Relaxed surfaces of NaVO3 (Cc)

Miller indices refer to the conventional cell with roughly a = 8.9 Å, b = 5.5 Å, c = 5.6 Å, beta = 128.1°. A slab's termination, or an adsorbate's site, needn't be the most stable one. Unless it was free, the lattice is the bulk crystal's, which may come from another functional.

A (010) slab (8 Na, 24 O and 8 V atoms), relaxed in r2SCAN+rVV10 with the first 16 atoms held:
40
Lattice="5.5841 0 0 -0.0616 7.0354 0 0 0 25.8086" pbc="T T F"
O 2.352 3.593 11.223
V 2.833 1.812 11.514
Na -0.031 3.518 11.487
Na 0 0.001 11.596
V 2.802 5.329 11.569
O 2.383 0.075 11.86
O 3.981 2.064 12.701
O 0.93 5.121 12.862
O 3.722 5.121 12.946
O 1.189 2.064 13.108
O 5.175 0.075 13.949
Na 2.792 0.001 14.213
V 0.01 5.329 14.24
V 0.041 1.812 14.295
Na 2.761 3.518 14.322
O 5.144 3.593 14.586
O 1.632 5.281 7.74
O 1.653 1.869 7.876
O 5.295 0.044 8.375
O 5.267 3.585 8.642
Na 2.978 0.016 8.677
V 0.331 5.363 8.713
V 0.304 1.786 8.774
Na 2.95 3.596 8.901
O 3.74 1.642 10.115
O 1.045 5.524 10.192
O 0.916 1.664 10.308
O 3.874 5.53 10.3
O 3.708 1.664 15.5
O 1.081 5.53 15.508
O 3.837 5.524 15.617
O 0.948 1.642 15.693
Na 0.158 3.596 16.907
V 3.096 1.786 17.035
Na 0.186 0.016 17.132
V 3.123 5.363 17.096
O 2.475 3.585 17.167
O 2.503 0.044 17.433
O 4.445 1.869 17.933
O 4.424 5.281 18.069

A (31-2) slab (10 Na, 30 O and 10 V atoms), relaxed in r2SCAN+rVV10 with the first 20 atoms held:
50
Lattice="5.2701 0 0 -1.9087 8.6939 0 0 0 27.9864" pbc="T T F"
V 1.569 7.199 12.008
O 2.913 8.183 12.116
O 0.272 8.542 12.085
O 3.823 3.774 12.153
Na 1.359 3.995 12.515
V 1.084 0.792 13.2
O 4.757 1.704 13.527
O 1.401 6.614 13.564
O 2.145 1.966 13.738
Na -1.062 6.242 13.731
V 4.018 3.161 14.345
O 2.722 4.504 14.422
O 0.092 4.145 14.454
O -0.905 8.43 14.49
Na 1.9 8.651 14.853
V 1.626 5.448 15.538
O 3.851 2.576 15.901
O 0.028 6.36 15.864
Na 1.388 2.204 16.068
O 2.686 6.621 16.076
O 1.771 8.334 7.17
V 3.253 0.279 8.564
O 1.494 0.683 8.644
O 1.35 3.407 8.625
Na 1.2 5.579 8.954
O 4.224 1.679 9.096
V 0.697 2.121 9.334
O 4.238 4.546 9.444
O 1.504 7.775 9.754
Na -1.089 7.899 10.258
O 0.987 2.112 11.001
V 3.902 4.991 10.981
O 2.298 5.755 11.099
Na 3.606 1.636 11.466
O -0.198 6.125 11.47
O 1.52 4.435 16.834
V -0.701 7.712 16.764
O 2.564 0.018 16.883
O -0.089 0.407 16.881
Na 4.25 4.48 17.283
V 4.004 1.171 17.998
O 2.492 2.165 18.222
O -0.838 7.027 18.279
O -0.253 2.562 18.501
Na 1.817 6.472 18.457
O 4.024 0.128 19.252
V 1.33 2.917 19.349
O 1.593 4.514 19.659
Na -0.832 8.582 20.02
O 1.342 2.012 20.702

A (111) slab (8 Na, 24 O and 8 V atoms), relaxed in r2SCAN+rVV10 with the first 16 atoms held:
40
Lattice="5.2374 0 0 -0.1062 7.8037 0 0 0 25.3347" pbc="T T F"
V 4.723 0.994 11.305
Na 2.156 2.924 11.306
V 4.641 4.857 11.278
Na 2.047 6.749 11.253
O 5.095 2.62 11.381
O 4.484 6.506 11.497
O 1.285 0.582 12.651
O 3.547 4.294 12.684
O 3.932 0.842 12.99
O 0.93 4.815 13.003
V 2.348 0.901 13.899
Na 4.991 2.793 13.874
V 2.323 4.842 13.925
Na 4.994 6.772 13.926
O 2.695 6.467 14.002
O 2.19 2.55 14.117
Na 3.867 6.815 7.341
O 2.028 0.158 7.597
O 4.799 1.131 7.604
O 5.114 4.827 7.666
Na 3.691 3.089 7.792
O 2.447 5.193 7.78
V 0.983 1.067 8.434
O 1.581 2.756 8.606
V 1.205 4.517 8.567
O 0.675 0.377 10.067
O 3.612 4.442 10.109
O 0.99 4.926 10.333
O 3.329 1.004 10.476
O 1.277 0.237 15.33
O 4.037 4.581 15.301
O 1.511 4.66 15.794
O 3.936 1.053 16.023
V 5.156 4.832 16.52
Na 2.663 6.654 16.456
V 0.145 0.43 16.637
Na 2.682 2.798 16.88
O 4.933 6.527 17.144
O 4.827 3.778 17.699
O 0.905 1.315 17.758

A (11-1) slab (12 Na, 36 O and 12 V atoms), relaxed in r2SCAN+rVV10 with the first 24 atoms held:
60
Lattice="5.2701 0 0 1.0823 10.4187 0 0 0 26.523" pbc="T T F"
Na 0.818 0.711 11.233
Na 1.359 5.92 11.233
Na 3.667 3.264 11.311
Na 4.208 8.473 11.311
O 2.181 2.021 12.709
O 2.722 7.23 12.709
O 4.821 1.714 12.898
O 5.363 6.924 12.898
V 3.477 0.786 13.243
O 4.757 4.326 13.165
O 2.145 4.655 13.236
V 4.018 5.995 13.243
O 5.298 9.535 13.165
O 2.686 9.864 13.236
V 1.084 3.365 13.282
V 1.626 8.574 13.282
O 3.31 0.961 14.896
O 1.003 2.999 14.909
O 3.851 6.171 14.896
O 1.544 8.209 14.909
Na 3.809 3.36 15.134
Na 4.35 8.569 15.134
Na 0.847 0.704 15.212
Na 1.388 5.913 15.212
Na 0.629 1.016 7.32
O 0.826 3.522 7.578
O 1.958 9.237 7.986
O 3.413 4.405 8.415
O 2.45 1.6 8.506
V 1.975 3.348 8.696
O 5.286 6.757 8.807
O 4.773 9.301 8.823
V 1.147 8.319 9.048
O 2.527 6.928 9.162
V 3.856 5.907 9.259
V 3.533 0.498 9.416
O 4.976 1.281 9.383
O 1.451 3.674 10.252
O 1.39 8.785 10.639
O 3.994 5.56 10.886
O 3.09 0.375 11.026
O 5.175 4.661 16.735
O 5.689 9.854 16.694
O 2.54 4.427 16.856
O 3.057 9.567 16.885
O 5.17 7.298 17.039
O 1.989 1.772 17.054
O 4.692 2.065 17.123
O 2.495 6.979 17.077
V 1.704 8.626 17.228
V 3.55 0.858 17.285
V 1.225 3.448 17.271
V 4.086 6.012 17.295
Na 4.332 8.616 18.82
O 3.502 0.506 18.902
Na 0.809 0.934 18.934
O 1.131 3.546 18.891
Na 1.489 5.904 18.94
O 4.082 5.93 18.936
O 1.568 8.725 18.888
